Relaxed crystal structures

NiSnO3 (R-3), relaxed in r2SCANh:
{"group": "R-3", "cell": {"a": 5.235, "c": 13.921}, "sites": [["Ni", "6c", 0, 0, 0.1472], ["Sn", "6c", 0, 0, 0.3537], ["O", "18f", 0.0318, 0.3676, 0.9176]]}

NiSbO3 (R-3), relaxed in r2SCAN+U:
{"group": "R-3", "cell": {"a": 5.461, "c": 12.602}, "sites": [["Ni", "6c", 0, 0, 0.1433], ["Sb", "6c", 0, 0, 0.377], ["O", "18f", 0.0644, 0.38, 0.9247]]}

NiAsO3 (R-3), relaxed in r2SCAN+U:
{"group": "R-3", "cell": {"a": 5.148, "c": 27.094}, "sites": [["Ni", "6c", 0, 0, 0.1782], ["Ni", "6c", 0, 0, 0.3219], ["As", "6c", 0, 0, 0.073], ["As", "6c", 0, 0, 0.4233], ["O", "18f", 0.0007, 0.6304, 0.2094], ["O", "18f", 0.0273, 0.7366, 0.3794]]}
